Relaxed surfaces of Cu2BiSb3Rb6Na4 (R-3m)

Miller indices refer to the conventional cell with roughly a = 11.6 Å, c = 27.2 Å. A slab's termination, or an adsorbate's site, needn't be the most stable one. Unless it was free, the lattice is the bulk crystal's, which may come from another functional.

A (0001) slab (4 Bi, 8 Cu, 16 Na, 24 Rb and 12 Sb atoms), relaxed in r2SCAN+rVV10 with the first 36 atoms held:
64
Lattice="11.5594 0 0 -5.7797 10.0107 0 0 0 34.0381" pbc="T T F"
Cu 0 3.337 12.485
Cu 5.78 3.337 12.485
Cu -2.89 8.342 12.485
Cu 2.89 8.342 12.485
Rb 2.884 1.665 13.221
Rb 8.675 1.665 13.221
Rb 0 6.674 13.235
Rb 5.78 6.68 13.221
Sb 0 3.341 14.975
Bi 5.78 3.337 15.033
Sb -2.886 8.34 14.975
Sb 2.886 8.34 14.975
Na 0 0 15.672
Na -2.864 5.02 15.733
Na 2.864 5.02 15.733
Na 0 9.981 15.733
Rb 2.89 1.668 17.019
Rb 8.67 1.668 17.019
Rb 0 6.674 17.019
Rb 5.78 6.674 17.019
Na 0 3.366 18.305
Na -2.864 8.328 18.305
Na 2.864 8.328 18.305
Na 5.78 3.337 18.366
Bi 0 0 19.005
Sb -2.886 5.007 19.063
Sb 2.886 5.007 19.063
Sb 0 10.007 19.063
Rb 2.895 1.672 20.817
Rb 8.664 1.672 20.817
Rb 0 6.674 20.803
Rb 5.78 6.668 20.817
Cu 0 0 21.554
Cu 5.78 0 21.554
Cu -2.89 5.005 21.554
Cu 2.89 5.005 21.554
Rb -2.853 5.003 8.047
Rb 2.853 5.003 8.047
Na 2.852 1.361 9.346
Na 8.708 1.361 9.346
Na 0 6.889 9.628
Na 5.78 6.906 9.583
Bi 5.78 3.408 9.884
Sb 0 3.426 9.967
Sb -2.891 8.221 10.002
Sb 2.891 8.221 10.002
Rb 0 0.036 11.451
Rb 5.78 0.031 11.453
Rb 2.887 4.978 11.835
Rb 8.672 4.978 11.835
Rb 0 3.371 22.202
Rb 5.78 3.366 22.207
Rb -2.884 8.305 22.589
Rb 2.884 8.305 22.589
Sb 5.78 0.129 24.036
Bi 0 0.107 24.119
Sb 2.897 4.914 24.072
Sb 8.662 4.914 24.072
Na 2.916 1.494 24.433
Na 8.644 1.494 24.433
Na 5.78 6.896 24.662
Na 0 6.986 24.665
Rb 0 3.41 25.987
Rb 5.78 3.351 25.987

A (01-12) slab (4 Bi, 8 Cu, 16 Na, 24 Rb and 12 Sb atoms), relaxed in r2SCAN+rVV10 with the first 28 atoms held:
64
Lattice="11.26 0 0 0 11.5594 0 0 0 32.0257" pbc="T T F"
Na 2.319 2.864 12.551
Na 2.319 8.695 12.551
Sb 3.925 0 13.454
Bi 3.881 5.78 13.492
Rb 6.331 2.884 13.764
Rb 6.331 8.675 13.764
Rb 8.516 0 14.224
Rb 8.508 5.78 14.237
Sb 10.905 2.886 14.535
Sb 10.905 8.673 14.535
Na 1.228 0 15.408
Na 1.196 5.78 15.468
Rb 3.27 2.89 16.013
Cu 8.9 2.89 16.013
Rb 3.27 8.67 16.013
Cu 8.9 8.67 16.013
Na 5.344 0 16.558
Na 5.312 5.78 16.618
Sb 6.895 2.893 17.491
Sb 6.895 8.666 17.491
Rb 9.292 0 17.788
Rb 9.284 5.78 17.802
Rb 0.209 2.895 18.261
Rb 0.209 8.664 18.261
Bi 2.659 0 18.534
Sb 2.615 5.78 18.571
Na 4.221 2.915 19.475
Na 4.221 8.644 19.475
Cu 1.877 2.92 7.546
Rb 8.934 2.747 8.055
Na 10.166 10.472 8.698
Na 10.675 6.22 8.796
Rb 3.103 11.474 9.4
Rb 3.308 5.929 9.452
Sb 1.06 8.632 9.634
Sb 0.938 3.06 9.696
Rb 5.969 8.691 9.718
Rb 5.324 2.854 10.199
Bi 7.943 5.619 10.428
Sb 7.913 0.106 10.52
Na 9.581 8.592 11.37
Na 9.396 2.867 11.567
Cu 5.867 5.792 11.896
Cu 5.836 11.513 11.879
Rb 0.294 11.527 11.957
Rb 0.348 5.826 12.108
Rb 6.192 0.046 19.918
Cu 0.673 0.012 20.129
Cu 0.704 5.734 20.147
Rb 6.246 5.747 20.069
Na 8.404 8.647 20.459
Na 8.219 2.812 20.655
Sb 9.888 5.886 21.506
Bi 9.857 11.399 21.598
Rb 1.216 8.633 21.826
Rb 0.571 2.911 22.308
Sb 5.602 8.839 22.33
Sb 5.48 2.852 22.392
Rb 3.232 0.149 22.574
Rb 3.437 5.694 22.626
Na 7.125 0.441 23.23
Na 7.634 4.692 23.328
Rb 8.866 8.526 23.971
Cu 4.663 8.699 24.48

A (02-21) slab (6 Bi, 12 Cu, 24 Na, 36 Rb and 18 Sb atoms), relaxed in r2SCAN+rVV10 with the first 36 atoms held:
96
Lattice="11.5594 0 0 -5.7797 18.4425 0 0 0 30.6682" pbc="T T F"
Rb 0 3.252 12.873
Rb 5.78 3.252 12.873
Rb -2.89 12.473 12.873
Rb 2.89 12.473 12.873
Rb 0 6.974 13.557
Rb 5.78 6.986 13.566
Rb -2.895 16.209 13.557
Rb 2.895 16.209 13.557
Na 2.864 1.688 14.266
Na 8.695 1.688 14.266
Na 0 10.847 14.27
Na 5.78 10.901 14.31
Sb 2.886 4.961 14.882
Sb 8.673 4.961 14.882
Bi 0 14.125 14.873
Sb 5.78 14.181 14.887
Cu 2.89 7.41 15.334
Cu 8.67 7.41 15.334
Cu 0 16.631 15.334
Cu 5.78 16.631 15.334
Sb 0 0.639 15.781
Bi 5.78 0.695 15.795
Sb -2.893 9.859 15.787
Sb 2.893 9.859 15.787
Na 0 3.919 16.358
Na 5.78 3.973 16.398
Na -2.915 13.132 16.402
Na 2.915 13.132 16.402
Rb 0 7.834 17.102
Rb 5.78 7.846 17.111
Rb -2.895 17.053 17.111
Rb 2.895 17.053 17.111
Rb 2.89 2.347 17.795
Rb 8.67 2.347 17.795
Rb 0 11.568 17.795
Rb 5.78 11.568 17.795
Rb 2.829 4.14 8.064
Rb -0.021 13.404 8.059
Rb 8.702 7.308 8.28
Rb 5.777 16.486 8.295
Rb 2.859 8.219 8.557
Rb -0.023 17.411 8.575
Na -0.331 2.691 9.571
Na 6.103 2.745 9.588
Na -3.151 11.931 9.553
Na 3.169 12.072 9.576
Bi 5.65 5.815 9.913
Sb 0.101 5.852 10.002
Sb -2.783 15.082 9.987
Sb 2.75 15.106 9.967
Cu -0.029 8.33 10.227
Cu 5.821 8.323 10.239
Cu -2.923 17.556 10.228
Cu 2.918 17.554 10.276
Sb 0.044 10.785 10.629
Sb 2.929 1.56 10.658
Sb 8.653 1.495 10.938
Bi 5.758 10.768 10.907
Na 8.698 4.756 11.191
Na 5.794 14.038 11.208
Na 2.859 4.833 11.517
Na -0.008 14.068 11.478
Rb 8.705 8.69 12.052
Rb 5.811 17.93 12.059
Rb 2.864 8.685 12.155
Rb -0.021 17.905 12.155
Rb 8.688 6.13 18.508
Rb 5.801 15.335 18.494
Rb 2.867 6.121 18.612
Rb -0.031 15.35 18.615
Na 0.009 0.697 19.143
Na -2.909 9.984 19.15
Na 5.764 0.828 19.461
Na 2.889 10.059 19.468
Sb 5.805 4.097 19.746
Sb 2.919 13.321 19.735
Bi -0.043 3.985 20.047
Sb -2.949 13.257 20.011
Cu 5.752 6.489 20.385
Cu -2.855 15.703 20.437
Cu 2.856 15.706 20.389
Cu 0.041 6.498 20.467
Sb 5.907 8.942 20.683
Bi -0.1 9.03 20.732
Sb -2.984 18.177 20.672
Sb 3.018 18.155 20.691
Na 8.308 2.742 21.099
Na 3.237 2.881 21.122
Na 5.429 11.975 21.073
Na 0.303 12.224 21.109
Rb 8.67 6.597 22.104
Rb 5.796 15.794 22.066
Rb 2.92 7.503 22.38
Rb 0.002 16.784 22.375
Rb 0.023 1.357 22.608
Rb -2.91 10.674 22.602

A (02-27) slab (8 Bi, 16 Cu, 32 Na, 48 Rb and 24 Sb atoms), relaxed in r2SCAN+rVV10 with the first 68 atoms held:
128
Lattice="11.5594 0 0 5.7797 29.5737 0 0 0 32.1609" pbc="T T F"
Cu 2.89 12.733 13.033
Cu 8.67 12.733 13.033
Cu 5.78 27.52 13.033
Cu 11.559 27.52 13.033
Bi 5.78 7.217 14.09
Sb 11.559 7.249 14.138
Sb 8.666 22.041 14.135
Sb 14.453 22.041 14.135
Rb 2.884 9.648 14.496
Rb 8.675 9.648 14.496
Na 5.78 16.006 14.527
Na 5.78 20.28 14.542
Rb 5.78 24.424 14.487
Rb 11.559 24.428 14.502
Na 2.864 1.268 14.566
Na 8.695 1.268 14.566
Rb 5.78 3.363 14.568
Rb 11.559 3.363 14.568
Na 2.864 5.458 14.57
Na 8.695 5.458 14.57
Rb 5.78 11.872 14.634
Rb 11.559 11.876 14.649
Na 11.559 16.02 14.593
Rb 8.67 18.15 14.568
Rb 14.449 18.15 14.568
Na 11.559 20.294 14.609
Rb 8.664 26.652 14.64
Rb 14.455 26.652 14.64
Sb 2.886 14.259 15.001
Sb 8.673 14.259 15.001
Sb 5.78 29.051 14.998
Bi 11.559 29.083 15.046
Cu 5.78 8.78 16.103
Cu 11.559 8.78 16.103
Cu 8.67 23.567 16.103
Cu 14.449 23.567 16.103
Sb 2.886 3.301 17.204
Sb 8.673 3.301 17.204
Bi 5.78 18.05 17.16
Sb 11.559 18.083 17.208
Na 11.559 1.54 17.612
Rb 5.78 5.688 17.571
Rb 11.559 5.684 17.556
Na 2.864 12.102 17.636
Na 8.695 12.102 17.636
Rb 5.78 14.197 17.638
Rb 11.559 14.197 17.638
Na 8.695 16.292 17.639
Na 14.424 16.292 17.639
Rb 8.675 20.482 17.566
Rb 14.444 20.482 17.566
Na 5.78 26.839 17.597
Rb 8.67 28.983 17.638
Rb 14.449 28.983 17.638
Na 5.78 1.554 17.678
Rb 2.884 7.911 17.71
Rb 8.675 7.911 17.71
Rb 5.78 22.706 17.704
Rb 11.559 22.709 17.719
Na 11.559 26.854 17.663
Bi 5.78 10.343 18.116
Sb 11.559 10.311 18.067
Sb 8.673 25.093 18.071
Sb 14.446 25.093 18.071
Cu 2.89 4.826 19.173
Cu 8.67 4.826 19.173
Cu 5.78 19.613 19.173
Cu 11.559 19.613 19.173
Rb 8.698 17.169 7.526
Rb 14.413 17.156 7.491
Bi 11.564 14.871 8.1
Sb 5.765 15.181 8.267
Rb 11.542 11.219 8.548
Na 3.134 13.403 8.633
Na 8.408 13.435 8.618
Cu 11.562 16.718 9.861
Cu 5.778 16.939 9.988
Rb 8.627 28.094 10.65
Rb 14.492 28.081 10.63
Sb 2.79 11.083 11.136
Sb 8.767 11.223 11.074
Bi 11.559 25.864 11.106
Sb 5.78 25.859 11.213
Rb 5.757 13.353 11.317
Rb 2.893 7.432 11.433
Rb 8.597 15.843 11.408
Rb 14.522 15.875 11.4
Rb 5.782 22.113 11.351
Rb 11.557 22.091 11.374
Na 6.105 9.583 11.518
Rb 11.574 13.674 11.562
Na 8.63 19.71 11.732
Na 14.489 19.716 11.73
Na 8.646 24.526 11.771
Na 14.472 24.524 11.773
Na 11.292 9.512 11.88
Bi 11.558 18.311 11.884
Sb 5.781 18.38 12.01
Sb 8.677 13.971 20.192
Sb 2.883 14.046 20.286
Na 14.667 22.841 20.348
Na 11.56 7.812 20.426
Na 5.779 7.798 20.471
Na 5.78 12.722 20.542
Na 11.561 12.653 20.471
Rb 14.425 18.661 20.61
Na 8.38 22.81 20.612
Rb 2.883 10.249 20.834
Rb 8.678 10.245 20.839
Rb 5.841 16.499 20.805
Rb 11.494 16.456 20.798
Rb 11.525 24.916 20.773
Rb 8.694 18.988 20.914
Sb 2.887 6.485 20.998
Sb 8.672 6.483 20.998
Sb 11.651 21.263 21.068
Bi 5.691 21.165 21.201
Rb 5.778 4.296 21.588
Rb 11.561 4.302 21.583
Cu 8.667 15.385 22.232
Cu 14.439 15.576 22.264
Na 5.969 18.818 23.629
Na 11.344 18.86 23.562
Rb 14.41 21.024 23.693
Sb 8.666 17.137 23.957
Sb 14.425 17.396 23.951
Rb 5.689 15.18 24.698
Rb 11.622 15.189 24.705

A (02-21) slab (10 Bi, 20 Cu, 40 Na, 60 Rb and 30 Sb atoms), relaxed in r2SCAN+rVV10 with the first 60 atoms held:
160
Lattice="11.5594 0 0 -5.7797 18.4425 0 0 0 40.5137" pbc="T T F"
Sb 0 0.639 15.781
Bi 5.78 0.695 15.795
Sb -2.893 9.859 15.787
Sb 2.893 9.859 15.787
Na 0 3.919 16.358
Na 5.78 3.973 16.398
Na -2.915 13.132 16.402
Na 2.915 13.132 16.402
Rb 0 7.834 17.102
Rb 5.78 7.846 17.111
Rb -2.895 17.053 17.111
Rb 2.895 17.053 17.111
Rb 2.89 2.347 17.795
Rb 8.67 2.347 17.795
Rb 0 11.568 17.795
Rb 5.78 11.568 17.795
Rb 2.895 6.082 18.48
Rb 8.664 6.082 18.48
Rb 0 15.302 18.489
Rb 5.78 15.289 18.48
Na 0 0.72 19.193
Na 5.78 0.774 19.233
Na -2.915 10.004 19.189
Na 2.915 10.004 19.189
Bi 0 3.998 19.796
Sb 5.78 4.054 19.81
Sb -2.893 13.277 19.804
Sb 2.893 13.277 19.804
Cu 0 6.504 20.257
Cu 5.78 6.504 20.257
Cu -2.89 15.726 20.257
Cu 2.89 15.726 20.257
Bi 0 9.011 20.718
Sb 5.78 8.954 20.704
Sb -2.886 18.175 20.709
Sb 2.886 18.175 20.709
Na 2.915 3.005 21.325
Na 8.644 3.005 21.325
Na 5.78 12.234 21.281
Na 0 12.289 21.321
Rb 2.895 6.926 22.034
Rb 8.664 6.926 22.034
Rb 5.78 16.149 22.025
Rb 0 16.162 22.034
Rb 0 1.441 22.718
Rb 5.78 1.441 22.718
Rb -2.89 10.662 22.718
Rb 2.89 10.662 22.718
Rb 0 5.175 23.412
Rb 5.78 5.162 23.403
Rb -2.884 14.398 23.402
Rb 2.884 14.398 23.402
Na 5.78 9.035 24.115
Na -2.864 18.319 24.112
Na 2.864 18.319 24.112
Na 0 9.09 24.155
Sb 2.893 3.15 24.727
Sb 8.666 3.15 24.727
Bi 5.78 12.313 24.718
Sb 0 12.37 24.733
Rb 2.828 4.13 8.076
Rb -0.021 13.396 8.077
Rb 8.711 7.286 8.276
Rb 5.78 16.456 8.293
Rb 2.864 8.21 8.554
Rb -0.013 17.406 8.574
Na -0.323 2.694 9.621
Na -3.142 11.938 9.612
Na 6.061 2.734 9.667
Na 3.13 12.06 9.658
Bi 5.652 5.819 9.907
Sb 0.109 5.855 10.013
Sb -2.776 15.088 10.003
Sb 2.751 15.109 9.976
Cu -0.026 8.333 10.233
Cu 5.819 8.33 10.234
Cu -2.92 17.562 10.232
Cu 2.915 17.561 10.278
Sb 2.922 1.564 10.687
Sb 0.037 10.786 10.66
Bi 5.751 10.767 10.945
Sb 8.644 1.494 10.973
Na 8.692 4.747 11.193
Na 5.788 14.03 11.226
Na 2.864 4.825 11.534
Na -0.003 14.06 11.505
Rb 8.712 8.706 12.038
Rb 5.815 17.947 12.043
Rb 2.851 8.689 12.157
Rb -0.033 17.911 12.16
Rb -0.018 3.268 12.952
Rb 5.796 3.291 12.978
Rb -2.906 12.486 12.964
Rb 2.906 12.502 12.983
Rb -0.026 6.973 13.538
Rb 5.804 7.039 13.508
Rb -2.923 16.22 13.536
Rb 2.921 16.27 13.52
Na 2.861 1.691 14.267
Na 8.7 1.676 14.29
Na -0.003 10.84 14.273
Na 5.784 10.884 14.331
Sb 2.891 4.964 14.898
Sb 8.666 4.969 14.878
Bi 0 14.125 14.897
Sb 5.777 14.186 14.885
Cu 2.893 7.414 15.322
Cu 8.666 7.417 15.316
Cu 0 16.634 15.325
Cu 5.779 16.637 15.318
Cu 2.894 5.594 25.19
Cu 8.666 5.592 25.197
Cu 0 14.818 25.184
Cu 5.78 14.814 25.197
Sb 2.89 8.045 25.614
Sb 8.671 8.04 25.635
Sb 0 17.271 25.602
Bi 5.782 17.32 25.653
Na 5.783 2.115 26.195
Na -0.003 2.178 26.226
Na -2.867 11.329 26.224
Na 2.868 11.314 26.246
Rb -0.024 5.983 26.989
Rb 5.806 6.019 26.99
Rb -2.902 15.181 26.987
Rb 2.904 15.231 26.971
Rb 2.898 0.518 27.543
Rb -0.015 9.721 27.54
Rb 8.663 0.534 27.56
Rb 5.796 9.738 27.56
Rb 0.034 13.516 28.337
Rb 2.917 4.318 28.354
Rb 8.646 4.3 28.474
Rb 5.746 13.524 28.471
Na 2.869 8.181 28.978
Na 0.003 17.327 28.967
Na 8.678 8.259 29.313
Na 5.77 17.467 29.272
Sb -2.851 11.511 29.543
Sb 0.031 2.29 29.554
Sb 2.841 11.44 29.828
Bi 5.747 2.173 29.857
Cu -0.022 4.675 30.228
Cu -2.919 13.889 30.229
Cu 5.821 4.683 30.315
Cu 2.922 13.886 30.276
Sb 0.132 7.13 30.524
Sb -2.759 16.341 30.525
Sb 2.784 16.361 30.498
Bi 5.677 7.217 30.574
Na -0.304 10.18 30.843
Na 2.551 0.937 30.875
Na 9.02 1.059 30.917
Na 6.081 10.406 30.906
Rb 0.008 13.995 31.916
Rb 2.884 4.795 31.955
Rb 8.706 5.719 32.232
Rb 5.779 15.01 32.215
Rb 2.872 8.873 32.438
Rb 0.022 18.003 32.433
